Relaxed structures from a DFT study of atomic Cl adsorbed on bare C54-TiSi2(001)

They can include metastable forms and reference structures, such as a clean host or a free molecule. Learned potentials proposed many of the starting structures, and made any amorphous part.

A slab (1 Cl, 64 Si and 32 Ti atoms), relaxed in vdW-DF2 with the first 48 atoms held:
97
Lattice="12.8861 0 0 -1.8106 12.8293 0 0 0 23.621" pbc="T T F"
Si 5.096 0.261 5.135
Ti 2.303 0.802 5.135
Si 12.396 1.342 5.135
Si 9.702 1.865 5.135
Ti 6.909 2.405 5.135
Si 4.116 2.946 5.135
Si 1.421 3.468 5.135
Ti 11.515 4.009 5.135
Si 8.722 4.55 5.135
Si 6.028 5.072 5.135
Ti 3.235 5.613 5.135
Si 0.442 6.154 5.135
Si 10.634 6.676 5.135
Ti 7.841 7.217 5.135
Si 5.048 7.757 5.135
Si 2.354 8.28 5.135
Ti -0.44 8.82 5.135
Si 9.654 9.361 5.135
Si 6.959 9.883 5.135
Ti 4.166 10.424 5.135
Si 1.373 10.964 5.135
Si -1.321 11.486 5.135
Ti 8.773 12.027 5.135
Si 5.979 12.568 5.135
Ti 0 0 7.319
Si 10.093 0.541 7.319
Si 7.399 1.063 7.319
Ti 4.606 1.604 7.319
Si 1.813 2.144 7.319
Si 12.005 2.666 7.319
Ti 9.212 3.207 7.319
Si 6.419 3.749 7.319
Si 3.725 4.27 7.319
Ti 0.931 4.811 7.319
Si 11.025 5.352 7.319
Si 8.331 5.873 7.319
Ti 5.538 6.415 7.319
Si 2.745 6.956 7.319
Si 0.05 7.478 7.319
Ti 10.144 8.019 7.319
Si 7.35 8.559 7.319
Si 4.656 9.081 7.319
Ti 1.864 9.622 7.319
Si -0.929 10.163 7.319
Si 9.262 10.685 7.319
Ti 6.469 11.226 7.319
Si 3.677 11.766 7.319
Si 0.982 12.288 7.319
Si 0.895 1.203 9.443
Si 7.495 12.286 9.401
Ti 11.065 1.598 9.486
Ti 2.789 3.219 9.455
Si 10.142 4.24 9.504
Ti 7.415 4.802 9.487
Ti 11.971 6.419 9.48
Si 9.139 6.981 9.54
Si 6.457 7.45 9.465
Ti 3.703 8.034 9.515
Si 5.576 10.201 9.494
Si 2.78 10.734 9.484
Ti 6.447 0.08 9.629
Si 3.681 0.653 9.578
Si 8.291 2.158 9.579
Si 5.574 2.869 9.606
Si 0.013 3.679 9.617
Si 4.652 5.244 9.602
Si 1.83 5.78 9.561
Si 0.877 8.61 9.564
Si 11.133 9.019 9.604
Ti 8.307 9.602 9.557
Ti 0.002 11.297 9.633
Si 10.107 11.683 9.555
Si 12.754 0.153 11.54
Si 9.996 2.874 11.544
Si 6.598 6.186 11.53
Ti 9.006 0.546 11.594
Ti 2.232 1.51 11.58
Ti 5.95 8.778 11.594
Si 3.327 9.577 11.616
Si 1.783 4.383 11.732
Si -0.651 4.934 11.682
Ti 9.513 5.479 11.684
Si 4.084 6.464 11.665
Ti 1.347 7.125 11.671
Si 5.217 11.295 11.689
Ti 2.429 12.065 11.674
Si 4.825 1.901 11.792
Si 11.31 7.486 11.779
Si 8.632 8.036 11.824
Si 0.8 9.845 11.775
Ti 10.662 10.336 11.782
Ti 7.305 3.013 11.864
Si 8.051 10.296 12.225
Si -0.067 11.959 12.598
Si 6.581 0.549 12.686
Si -0.363 8.577 13.431
Cl 8.074 4.492 13.73

A slab (1 Cl, 64 Si and 32 Ti atoms), relaxed in optB88-vdW with the first 48 atoms held:
97
Lattice="12.6778 0 0 -1.7814 12.6219 0 0 0 23.2392" pbc="T T F"
Si 5.014 0.257 5.052
Ti 2.265 0.789 5.052
Si 12.195 1.321 5.052
Si 9.545 1.835 5.052
Ti 6.797 2.366 5.052
Si 4.05 2.899 5.052
Si 1.398 3.412 5.052
Ti 11.329 3.945 5.052
Si 8.581 4.476 5.052
Si 5.93 4.99 5.052
Ti 3.183 5.522 5.052
Si 0.434 6.054 5.052
Si 10.462 6.568 5.052
Ti 7.714 7.1 5.052
Si 4.966 7.632 5.052
Si 2.316 8.146 5.052
Ti -0.433 8.677 5.052
Si 9.498 9.21 5.052
Si 6.847 9.723 5.052
Ti 4.099 10.256 5.052
Si 1.351 10.787 5.052
Si -1.299 11.3 5.052
Ti 8.631 11.833 5.052
Si 5.883 12.365 5.052
Ti 0 0 7.201
Si 9.93 0.532 7.201
Si 7.279 1.046 7.201
Ti 4.532 1.578 7.201
Si 1.783 2.11 7.201
Si 11.811 2.623 7.201
Ti 9.063 3.156 7.201
Si 6.315 3.688 7.201
Si 3.665 4.201 7.201
Ti 0.916 4.733 7.201
Si 10.847 5.265 7.201
Si 8.196 5.779 7.201
Ti 5.448 6.311 7.201
Si 2.701 6.843 7.201
Si 0.049 7.357 7.201
Ti 9.98 7.889 7.201
Si 7.231 8.421 7.201
Si 4.581 8.934 7.201
Ti 1.834 9.466 7.201
Si -0.914 9.999 7.201
Si 9.113 10.512 7.201
Ti 6.364 11.045 7.201
Si 3.617 11.576 7.201
Si 0.966 12.089 7.201
Si 0.884 1.161 9.279
Ti 2.752 3.171 9.325
Ti 7.293 4.727 9.341
Ti 11.774 6.316 9.338
Si 6.345 7.347 9.309
Ti 8.166 9.434 9.338
Si 5.451 10.018 9.336
Si 7.373 12.044 9.334
Si 3.596 0.621 9.429
Ti 10.883 1.561 9.367
Si 8.159 2.128 9.424
Si 5.498 2.799 9.419
Si 9.982 4.209 9.351
Si 1.807 5.735 9.396
Si 8.992 6.86 9.394
Ti 3.634 7.904 9.359
Si 0.863 8.46 9.395
Si 10.939 8.9 9.431
Si 2.75 10.569 9.354
Si 9.933 11.487 9.382
Ti 6.343 0.08 9.499
Si 0.009 3.618 9.452
Si 4.568 5.171 9.451
Ti -0.005 11.123 9.481
Si 12.444 0.155 11.335
Si 6.455 6.059 11.338
Ti 2.136 1.517 11.397
Si 9.896 2.903 11.374
Ti 5.842 8.597 11.437
Ti 8.855 0.612 11.474
Si 1.843 4.406 11.518
Si -0.669 4.842 11.485
Ti 9.305 5.418 11.542
Si 3.953 6.405 11.479
Ti 1.28 7.046 11.519
Si 3.267 9.375 11.452
Si 5.239 11.124 11.515
Ti 2.378 11.866 11.533
Si 4.694 1.88 11.557
Si 11.066 7.421 11.56
Si 8.488 8.084 11.56
Si 0.762 9.692 11.562
Ti 10.455 10.158 11.619
Ti 7.17 3.008 11.651
Si 7.748 10.495 11.701
Si -0.119 11.773 12.353
Si 6.441 0.571 12.453
Si -0.411 8.486 13.213
Cl 7.939 4.482 13.493

A slab (1 Cl, 64 Si and 32 Ti atoms), relaxed in RPBE with the first 48 atoms held:
97
Lattice="12.7079 0 0 -1.7856 12.6519 0 0 0 23.2944" pbc="T T F"
Si 5.026 0.257 5.064
Ti 2.271 0.791 5.064
Si 12.225 1.324 5.064
Si 9.568 1.839 5.064
Ti 6.813 2.372 5.064
Si 4.059 2.906 5.064
Si 1.402 3.42 5.064
Ti 11.355 3.954 5.064
Si 8.602 4.487 5.064
Si 5.944 5.002 5.064
Ti 3.19 5.535 5.064
Si 0.435 6.069 5.064
Si 10.486 6.583 5.064
Ti 7.733 7.117 5.064
Si 4.978 7.65 5.064
Si 2.321 8.165 5.064
Ti -0.433 8.698 5.064
Si 9.52 9.232 5.064
Si 6.863 9.746 5.064
Ti 4.109 10.28 5.064
Si 1.354 10.813 5.064
Si -1.302 11.327 5.064
Ti 8.651 11.861 5.064
Si 5.896 12.395 5.064
Ti 0 0 7.218
Si 9.954 0.534 7.218
Si 7.296 1.048 7.218
Ti 4.542 1.582 7.218
Si 1.788 2.115 7.218
Si 11.839 2.629 7.218
Ti 9.085 3.163 7.218
Si 6.33 3.697 7.218
Si 3.673 4.211 7.218
Ti 0.919 4.744 7.218
Si 10.872 5.278 7.218
Si 8.216 5.792 7.218
Ti 5.461 6.326 7.218
Si 2.707 6.86 7.218
Si 0.05 7.374 7.218
Ti 10.003 7.908 7.218
Si 7.249 8.441 7.218
Si 4.592 8.955 7.218
Ti 1.838 9.489 7.218
Si -0.917 10.023 7.218
Si 9.134 10.537 7.218
Ti 6.38 11.071 7.218
Si 3.626 11.604 7.218
Si 0.968 12.118 7.218
Si 0.888 1.165 9.301
Si 6.367 7.383 9.33
Si 3.583 0.599 9.449
Ti 10.908 1.56 9.408
Si 5.516 2.811 9.426
Ti 2.762 3.18 9.368
Si 10.019 4.228 9.375
Ti 7.305 4.743 9.368
Si 1.842 5.764 9.418
Ti 11.803 6.327 9.364
Si 9.022 6.862 9.417
Ti 3.648 7.924 9.359
Si 0.862 8.469 9.417
Ti 8.189 9.449 9.355
Si 5.449 10.039 9.362
Si 2.771 10.575 9.395
Si 9.945 11.507 9.397
Si 7.382 12.064 9.39
Ti 6.347 0.083 9.538
Si 8.177 2.135 9.45
Si 0.021 3.638 9.476
Si 4.563 5.209 9.504
Si 10.969 8.921 9.45
Ti -0.008 11.15 9.519
Si 12.468 0.131 11.342
Si 9.909 2.924 11.401
Si 6.49 6.106 11.359
Ti 8.833 0.636 11.534
Ti 2.112 1.493 11.451
Si 4.672 1.838 11.521
Si 1.808 4.438 11.524
Si 11.999 4.842 11.511
Si 3.974 6.533 11.544
Ti 5.878 8.636 11.49
Si 3.268 9.316 11.497
Ti 9.319 5.436 11.596
Ti 1.293 7.075 11.579
Si 11.094 7.446 11.593
Si 8.525 8.087 11.559
Si 0.766 9.694 11.594
Si 7.764 10.62 11.629
Si 5.227 11.15 11.55
Ti 2.376 11.867 11.59
Ti 7.163 3.013 11.692
Ti 10.472 10.164 11.664
Si -0.145 11.761 12.396
Si 6.413 0.569 12.504
Si -0.428 8.518 13.271
Cl 7.912 4.481 13.574

A slab (64 Si and 32 Ti atoms), relaxed in rev-vdW-DF2 with the first 48 atoms held:
96
Lattice="12.6175 0 0 -1.7729 12.5619 0 0 0 23.1288" pbc="T T F"
Si 4.99 0.255 5.028
Ti 2.255 0.785 5.028
Si 12.138 1.314 5.028
Si 9.5 1.826 5.028
Ti 6.765 2.355 5.028
Si 4.03 2.885 5.028
Si 1.392 3.396 5.028
Ti 11.275 3.926 5.028
Si 8.541 4.455 5.028
Si 5.902 4.967 5.028
Ti 3.168 5.496 5.028
Si 0.432 6.026 5.028
Si 10.412 6.536 5.028
Ti 7.678 7.066 5.028
Si 4.942 7.595 5.028
Si 2.305 8.107 5.028
Ti -0.43 8.636 5.028
Si 9.453 9.166 5.028
Si 6.814 9.677 5.028
Ti 4.08 10.207 5.028
Si 1.344 10.736 5.028
Si -1.293 11.247 5.028
Ti 8.59 11.777 5.028
Si 5.855 12.306 5.028
Ti 0 0 7.167
Si 9.883 0.53 7.167
Si 7.244 1.041 7.167
Ti 4.51 1.571 7.167
Si 1.775 2.1 7.167
Si 11.755 2.611 7.167
Ti 9.02 3.141 7.167
Si 6.285 3.67 7.167
Si 3.647 4.181 7.167
Ti 0.912 4.71 7.167
Si 10.795 5.24 7.167
Si 8.157 5.751 7.167
Ti 5.422 6.281 7.167
Si 2.688 6.811 7.167
Si 0.049 7.322 7.167
Ti 9.932 7.852 7.167
Si 7.197 8.381 7.167
Si 4.559 8.892 7.167
Ti 1.825 9.421 7.167
Si -0.91 9.951 7.167
Si 9.069 10.462 7.167
Ti 6.334 10.992 7.167
Si 3.6 11.521 7.167
Si 0.961 12.032 7.167
Si 0.861 1.095 9.215
Si 5.439 2.746 9.31
Ti 2.759 3.137 9.259
Si 0.152 3.536 9.264
Si 9.91 4.231 9.264
Ti 7.314 4.675 9.308
Si 6.333 7.254 9.327
Si 0.888 8.416 9.338
Si 10.874 8.898 9.307
Ti 8.129 9.409 9.297
Si 5.398 9.966 9.304
Si 2.69 10.529 9.324
Si 9.841 11.502 9.303
Si 7.284 11.999 9.314
Si 3.53 0.6 9.384
Si 8.093 2.08 9.365
Si 4.566 5.113 9.39
Si 1.83 5.701 9.356
Ti -0.874 6.247 9.432
Si 9.011 6.869 9.355
Ti 3.615 7.854 9.355
Ti -0.038 11.082 9.439
Ti 6.266 0.076 9.464
Ti 10.802 1.605 9.454
Si 11.554 3.944 11.18
Si 12.21 0.194 11.306
Ti 1.979 1.553 11.341
Si 2.199 4.469 11.434
Si 6.65 5.973 11.435
Si 4.137 6.279 11.414
Ti 1.55 7.108 11.448
Ti 5.738 8.523 11.399
Si 3.119 9.348 11.424
Ti 8.636 0.571 11.463
Si 4.476 1.903 11.474
Ti 6.854 2.932 11.456
Si 9.416 2.937 11.476
Ti 9.448 5.54 11.458
Si 11.068 7.75 11.473
Si 8.398 8.104 11.52
Si 0.458 9.549 11.517
Ti 10.262 10.171 11.457
Si 5.071 11.039 11.472
Ti 2.247 11.818 11.5
Si 7.608 10.461 11.625
Si -0.257 11.691 12.269
Si 6.227 0.554 12.366
Si -0.501 5.868 12.403

A slab (64 Si and 32 Ti atoms), relaxed in vdW-DF2 with the first 48 atoms held:
96
Lattice="12.8861 0 0 -1.8106 12.8293 0 0 0 23.621" pbc="T T F"
Si 5.096 0.261 5.135
Ti 2.303 0.802 5.135
Si 12.396 1.342 5.135
Si 9.702 1.865 5.135
Ti 6.909 2.405 5.135
Si 4.116 2.946 5.135
Si 1.421 3.468 5.135
Ti 11.515 4.009 5.135
Si 8.722 4.55 5.135
Si 6.028 5.072 5.135
Ti 3.235 5.613 5.135
Si 0.442 6.154 5.135
Si 10.634 6.676 5.135
Ti 7.841 7.217 5.135
Si 5.048 7.757 5.135
Si 2.354 8.28 5.135
Ti -0.44 8.82 5.135
Si 9.654 9.361 5.135
Si 6.959 9.883 5.135
Ti 4.166 10.424 5.135
Si 1.373 10.964 5.135
Si -1.321 11.486 5.135
Ti 8.773 12.027 5.135
Si 5.979 12.568 5.135
Ti 0 0 7.319
Si 10.093 0.541 7.319
Si 7.399 1.063 7.319
Ti 4.606 1.604 7.319
Si 1.813 2.144 7.319
Si 12.005 2.666 7.319
Ti 9.212 3.207 7.319
Si 6.419 3.749 7.319
Si 3.725 4.27 7.319
Ti 0.931 4.811 7.319
Si 11.025 5.352 7.319
Si 8.331 5.873 7.319
Ti 5.538 6.415 7.319
Si 2.745 6.956 7.319
Si 0.05 7.478 7.319
Ti 10.144 8.019 7.319
Si 7.35 8.559 7.319
Si 4.656 9.081 7.319
Ti 1.864 9.622 7.319
Si -0.929 10.163 7.319
Si 9.262 10.685 7.319
Ti 6.469 11.226 7.319
Si 3.677 11.766 7.319
Si 0.982 12.288 7.319
Ti 2.802 3.19 9.421
Si 7.449 12.31 9.402
Si 0.879 1.195 9.452
Ti 11.018 1.624 9.52
Si 8.282 2.121 9.533
Si 0.063 3.617 9.511
Si 10.144 4.241 9.496
Ti 7.473 4.762 9.463
Si 9.183 7.024 9.507
Si 6.439 7.351 9.53
Ti 3.691 8.014 9.54
Ti 8.295 9.633 9.521
Si 5.546 10.177 9.497
Si 2.757 10.746 9.492
Si 10.091 11.761 9.49
Ti 6.443 0.054 9.627
Si 3.682 0.648 9.579
Si 5.561 2.819 9.559
Si 4.682 5.17 9.564
Si 1.81 5.766 9.599
Ti 11.936 6.439 9.649
Si 0.849 8.626 9.583
Si 11.149 9.073 9.565
Ti -0.019 11.314 9.645
Si 12.713 0.235 11.566
Ti 8.975 0.568 11.594
Ti 2.227 1.488 11.585
Si 11.925 4.216 11.574
Ti 9.628 5.628 11.61
Si 4.29 6.322 11.62
Ti 5.831 8.675 11.594
Si 3.276 9.616 11.634
Ti 7.173 2.931 11.692
Si 9.839 2.967 11.731
Si 2.38 4.482 11.668
Si 6.777 6.025 11.672
Ti 1.712 7.254 11.664
Si 8.491 8.151 11.72
Ti 10.42 10.473 11.654
Si 5.268 11.251 11.682
Ti 2.387 12.084 11.675
Si 4.782 1.914 11.842
Si 10.975 7.981 11.887
Si 0.747 9.753 11.867
Si 7.786 10.425 12.175
Si 6.549 0.51 12.643
Si -0.137 11.851 12.556
Si -0.552 6.268 12.678

A slab (64 Si and 32 Ti atoms), relaxed in optB88-vdW with the first 48 atoms held:
96
Lattice="12.6778 0 0 -1.7814 12.6219 0 0 0 23.2392" pbc="T T F"
Si 5.014 0.257 5.052
Ti 2.265 0.789 5.052
Si 12.195 1.321 5.052
Si 9.545 1.835 5.052
Ti 6.797 2.366 5.052
Si 4.05 2.899 5.052
Si 1.398 3.412 5.052
Ti 11.329 3.945 5.052
Si 8.581 4.476 5.052
Si 5.93 4.99 5.052
Ti 3.183 5.522 5.052
Si 0.434 6.054 5.052
Si 10.462 6.568 5.052
Ti 7.714 7.1 5.052
Si 4.966 7.632 5.052
Si 2.316 8.146 5.052
Ti -0.433 8.677 5.052
Si 9.498 9.21 5.052
Si 6.847 9.723 5.052
Ti 4.099 10.256 5.052
Si 1.351 10.787 5.052
Si -1.299 11.3 5.052
Ti 8.631 11.833 5.052
Si 5.883 12.365 5.052
Ti 0 0 7.201
Si 9.93 0.532 7.201
Si 7.279 1.046 7.201
Ti 4.532 1.578 7.201
Si 1.783 2.11 7.201
Si 11.811 2.623 7.201
Ti 9.063 3.156 7.201
Si 6.315 3.688 7.201
Si 3.665 4.201 7.201
Ti 0.916 4.733 7.201
Si 10.847 5.265 7.201
Si 8.196 5.779 7.201
Ti 5.448 6.311 7.201
Si 2.701 6.843 7.201
Si 0.049 7.357 7.201
Ti 9.98 7.889 7.201
Si 7.231 8.421 7.201
Si 4.581 8.934 7.201
Ti 1.834 9.466 7.201
Si -0.914 9.999 7.201
Si 9.113 10.512 7.201
Ti 6.364 11.045 7.201
Si 3.617 11.576 7.201
Si 0.966 12.089 7.201
Si 0.874 1.114 9.262
Ti 2.77 3.147 9.294
Si 0.141 3.544 9.311
Si 9.95 4.242 9.307
Ti 7.347 4.696 9.341
Ti 8.166 9.459 9.344
Si 5.43 10.014 9.345
Si 9.889 11.559 9.346
Si 7.329 12.066 9.334
Si 3.568 0.61 9.428
Si 8.142 2.091 9.408
Si 5.466 2.765 9.366
Si 4.593 5.125 9.423
Si 1.819 5.715 9.409
Si 9.048 6.909 9.391
Si 6.355 7.279 9.371
Ti 3.63 7.89 9.399
Si 0.885 8.462 9.385
Si 10.932 8.936 9.354
Si 2.702 10.579 9.362
Ti 6.308 0.068 9.498
Ti 10.858 1.607 9.477
Ti 11.786 6.295 9.47
Ti -0.036 11.136 9.482
Si 11.609 4.004 11.229
Si 12.341 0.194 11.348
Ti 2.041 1.539 11.389
Ti 5.754 8.553 11.436
Ti 8.708 0.561 11.493
Ti 6.928 2.927 11.505
Si 2.255 4.478 11.48
Ti 9.466 5.553 11.484
Si 6.669 5.979 11.481
Si 4.17 6.281 11.452
Ti 1.58 7.14 11.488
Si 11.064 7.793 11.543
Si 3.138 9.413 11.47
Ti 10.306 10.231 11.497
Si 5.112 11.081 11.517
Ti 2.279 11.878 11.537
Si 4.545 1.908 11.556
Si 9.507 2.928 11.556
Si 8.427 8.131 11.574
Si 0.469 9.583 11.578
Si 7.648 10.449 11.743
Si -0.223 11.73 12.334
Si 6.296 0.54 12.418
Si -0.512 5.934 12.45

A slab (64 Si and 32 Ti atoms), relaxed in RPBE with the first 48 atoms held:
96
Lattice="12.7079 0 0 -1.7856 12.6519 0 0 0 23.2944" pbc="T T F"
Si 5.026 0.257 5.064
Ti 2.271 0.791 5.064
Si 12.225 1.324 5.064
Si 9.568 1.839 5.064
Ti 6.813 2.372 5.064
Si 4.059 2.906 5.064
Si 1.402 3.42 5.064
Ti 11.355 3.954 5.064
Si 8.602 4.487 5.064
Si 5.944 5.002 5.064
Ti 3.19 5.535 5.064
Si 0.435 6.069 5.064
Si 10.486 6.583 5.064
Ti 7.733 7.117 5.064
Si 4.978 7.65 5.064
Si 2.321 8.165 5.064
Ti -0.433 8.698 5.064
Si 9.52 9.232 5.064
Si 6.863 9.746 5.064
Ti 4.109 10.28 5.064
Si 1.354 10.813 5.064
Si -1.302 11.327 5.064
Ti 8.651 11.861 5.064
Si 5.896 12.395 5.064
Ti 0 0 7.218
Si 9.954 0.534 7.218
Si 7.296 1.048 7.218
Ti 4.542 1.582 7.218
Si 1.788 2.115 7.218
Si 11.839 2.629 7.218
Ti 9.085 3.163 7.218
Si 6.33 3.697 7.218
Si 3.673 4.211 7.218
Ti 0.919 4.744 7.218
Si 10.872 5.278 7.218
Si 8.216 5.792 7.218
Ti 5.461 6.326 7.218
Si 2.707 6.86 7.218
Si 0.05 7.374 7.218
Ti 10.003 7.908 7.218
Si 7.249 8.441 7.218
Si 4.592 8.955 7.218
Ti 1.838 9.489 7.218
Si -0.917 10.023 7.218
Si 9.134 10.537 7.218
Ti 6.38 11.071 7.218
Si 3.626 11.604 7.218
Si 0.968 12.118 7.218
Si 0.871 1.122 9.283
Ti 2.779 3.16 9.337
Si 0.146 3.571 9.332
Si 9.988 4.258 9.333
Si 3.547 0.592 9.446
Si 8.15 2.092 9.428
Si 5.483 2.772 9.372
Ti 7.366 4.711 9.377
Si 1.856 5.747 9.416
Si 9.075 6.917 9.426
Si 6.381 7.315 9.388
Ti 3.645 7.91 9.415
Si 0.891 8.478 9.406
Si 10.957 8.96 9.375
Ti 8.187 9.473 9.357
Si 5.428 10.039 9.371
Si 2.714 10.601 9.39
Si 9.899 11.577 9.365
Si 7.338 12.08 9.393
Ti 6.306 0.078 9.541
Ti 10.88 1.616 9.521
Si 4.602 5.152 9.458
Ti -0.877 6.291 9.504
Ti -0.043 11.166 9.515
Si 11.64 3.977 11.27
Si 12.345 0.174 11.357
Ti 2.003 1.531 11.44
Si 4.523 1.858 11.518
Ti 6.896 2.922 11.543
Si 9.483 2.966 11.528
Si 2.182 4.525 11.504
Ti 9.518 5.582 11.546
Si 6.698 6.049 11.501
Si 4.163 6.324 11.484
Ti 1.553 7.157 11.537
Ti 5.79 8.592 11.484
Si 3.148 9.404 11.488
Ti 10.337 10.235 11.547
Ti 8.688 0.583 11.554
Si 11.157 7.806 11.556
Si 8.469 8.166 11.593
Si 0.472 9.614 11.597
Si 5.12 11.115 11.558
Ti 2.263 11.881 11.595
Si 7.663 10.55 11.68
Si -0.261 11.75 12.383
Si 6.268 0.537 12.481
Si -0.519 5.912 12.506

The free adsorbate (2 Cl atoms), relaxed in optB88-vdW:
2
pbc="F F F"
Cl 1.007 -0.006 -0.067
Cl -1.007 0.006 0.067

A slab (64 Si and 32 Ti atoms), relaxed in rev-vdW-DF2 with the first 48 atoms held:
96
Lattice="12.6175 0 0 -1.7729 12.5619 0 0 0 23.1288" pbc="T T F"
Si 4.99 0.255 5.028
Ti 2.255 0.785 5.028
Si 12.138 1.314 5.028
Si 9.5 1.826 5.028
Ti 6.765 2.355 5.028
Si 4.03 2.885 5.028
Si 1.392 3.396 5.028
Ti 11.275 3.926 5.028
Si 8.541 4.455 5.028
Si 5.902 4.967 5.028
Ti 3.168 5.496 5.028
Si 0.432 6.026 5.028
Si 10.412 6.536 5.028
Ti 7.678 7.066 5.028
Si 4.942 7.595 5.028
Si 2.305 8.107 5.028
Ti -0.43 8.636 5.028
Si 9.453 9.166 5.028
Si 6.814 9.677 5.028
Ti 4.08 10.207 5.028
Si 1.344 10.736 5.028
Si -1.293 11.247 5.028
Ti 8.59 11.777 5.028
Si 5.855 12.306 5.028
Ti 0 0 7.167
Si 9.883 0.53 7.167
Si 7.244 1.041 7.167
Ti 4.51 1.571 7.167
Si 1.775 2.1 7.167
Si 11.755 2.611 7.167
Ti 9.02 3.141 7.167
Si 6.285 3.67 7.167
Si 3.647 4.181 7.167
Ti 0.912 4.71 7.167
Si 10.795 5.24 7.167
Si 8.157 5.751 7.167
Ti 5.422 6.281 7.167
Si 2.688 6.811 7.167
Si 0.049 7.322 7.167
Ti 9.932 7.852 7.167
Si 7.197 8.381 7.167
Si 4.559 8.892 7.167
Ti 1.825 9.421 7.167
Si -0.91 9.951 7.167
Si 9.069 10.462 7.167
Ti 6.334 10.992 7.167
Si 3.6 11.521 7.167
Si 0.961 12.032 7.167
Si 0.856 1.136 9.216
Si 5.426 2.768 9.314
Ti 2.726 3.174 9.287
Si 9.992 4.169 9.304
Ti 7.29 4.677 9.301
Si 1.818 5.74 9.348
Ti 11.718 6.292 9.291
Si 8.979 6.841 9.303
Si 6.313 7.26 9.326
Ti 3.622 7.872 9.306
Si 0.864 8.419 9.348
Ti 8.119 9.394 9.29
Si 5.413 9.966 9.298
Si 2.737 10.507 9.325
Si 9.874 11.437 9.332
Si 7.325 11.989 9.33
Si 3.538 0.616 9.383
Ti 10.806 1.567 9.392
Si 8.112 2.093 9.354
Si 0.014 3.614 9.429
Si 4.527 5.166 9.44
Si 10.883 8.874 9.373
Ti -0.016 11.079 9.435
Ti 6.286 0.09 9.472
Si 12.273 0.152 11.29
Ti 2.006 1.553 11.338
Ti 6.919 2.933 11.433
Si 9.606 2.968 11.39
Ti 9.318 5.481 11.382
Si 6.53 5.966 11.41
Ti 5.834 8.564 11.408
Si 3.222 9.273 11.425
Ti 8.69 0.629 11.467
Si 4.52 1.882 11.466
Si 1.839 4.437 11.469
Si -0.682 4.872 11.46
Si 3.985 6.474 11.461
Ti 1.305 7.054 11.492
Si 11.06 7.426 11.487
Si 8.472 8.037 11.454
Si 0.718 9.663 11.502
Si 5.152 11.063 11.472
Ti 2.317 11.804 11.488
Ti 10.41 10.102 11.572
Si 7.73 10.566 11.551
Si -0.177 11.744 12.273
Si 6.285 0.573 12.381
Si -0.406 8.461 13.181

A slab (64 Si and 32 Ti atoms), relaxed in vdW-DF2 with the first 48 atoms held:
96
Lattice="12.8861 0 0 -1.8106 12.8293 0 0 0 23.621" pbc="T T F"
Si 5.096 0.261 5.135
Ti 2.303 0.802 5.135
Si 12.396 1.342 5.135
Si 9.702 1.865 5.135
Ti 6.909 2.405 5.135
Si 4.116 2.946 5.135
Si 1.421 3.468 5.135
Ti 11.515 4.009 5.135
Si 8.722 4.55 5.135
Si 6.028 5.072 5.135
Ti 3.235 5.613 5.135
Si 0.442 6.154 5.135
Si 10.634 6.676 5.135
Ti 7.841 7.217 5.135
Si 5.048 7.757 5.135
Si 2.354 8.28 5.135
Ti -0.44 8.82 5.135
Si 9.654 9.361 5.135
Si 6.959 9.883 5.135
Ti 4.166 10.424 5.135
Si 1.373 10.964 5.135
Si -1.321 11.486 5.135
Ti 8.773 12.027 5.135
Si 5.979 12.568 5.135
Ti 0 0 7.319
Si 10.093 0.541 7.319
Si 7.399 1.063 7.319
Ti 4.606 1.604 7.319
Si 1.813 2.144 7.319
Si 12.005 2.666 7.319
Ti 9.212 3.207 7.319
Si 6.419 3.749 7.319
Si 3.725 4.27 7.319
Ti 0.931 4.811 7.319
Si 11.025 5.352 7.319
Si 8.331 5.873 7.319
Ti 5.538 6.415 7.319
Si 2.745 6.956 7.319
Si 0.05 7.478 7.319
Ti 10.144 8.019 7.319
Si 7.35 8.559 7.319
Si 4.656 9.081 7.319
Ti 1.864 9.622 7.319
Si -0.929 10.163 7.319
Si 9.262 10.685 7.319
Ti 6.469 11.226 7.319
Si 3.677 11.766 7.319
Si 0.982 12.288 7.319
Si 0.871 1.199 9.424
Ti 2.776 3.231 9.445
Si 7.497 12.291 9.419
Ti 11.038 1.617 9.543
Si 8.295 2.139 9.544
Si 5.527 2.848 9.535
Si 10.194 4.21 9.495
Ti 7.45 4.766 9.472
Ti 11.976 6.431 9.469
Si 9.162 6.993 9.492
Ti 3.707 8.037 9.528
Si 5.579 10.208 9.509
Si 2.768 10.739 9.479
Ti 6.424 0.092 9.633
Si 3.647 0.66 9.579
Si -0.001 3.688 9.634
Si 4.644 5.235 9.596
Si 1.841 5.799 9.554
Si 6.447 7.354 9.558
Si 0.882 8.622 9.562
Si 11.133 9.034 9.591
Ti 8.297 9.606 9.564
Ti -0.01 11.312 9.627
Si 10.091 11.682 9.557
Si 12.689 0.151 11.537
Ti 8.897 0.579 11.603
Ti 2.141 1.553 11.567
Si 9.75 2.954 11.647
Ti 9.598 5.549 11.558
Ti 5.96 8.78 11.603
Si 3.299 9.587 11.611
Ti 7.087 2.954 11.668
Si 1.804 4.422 11.738
Si -0.618 4.994 11.7
Si 6.708 6.052 11.685
Si 4.149 6.437 11.656
Ti 1.384 7.152 11.666
Si 5.158 11.295 11.7
Ti 2.388 12.067 11.665
Si 4.687 1.91 11.772
Si 11.362 7.524 11.753
Si 8.658 7.994 11.799
Si 0.772 9.876 11.769
Ti 10.679 10.33 11.786
Si 8.102 10.212 12.275
Si -0.107 11.995 12.588
Si 6.473 0.561 12.657
Si -0.341 8.591 13.432
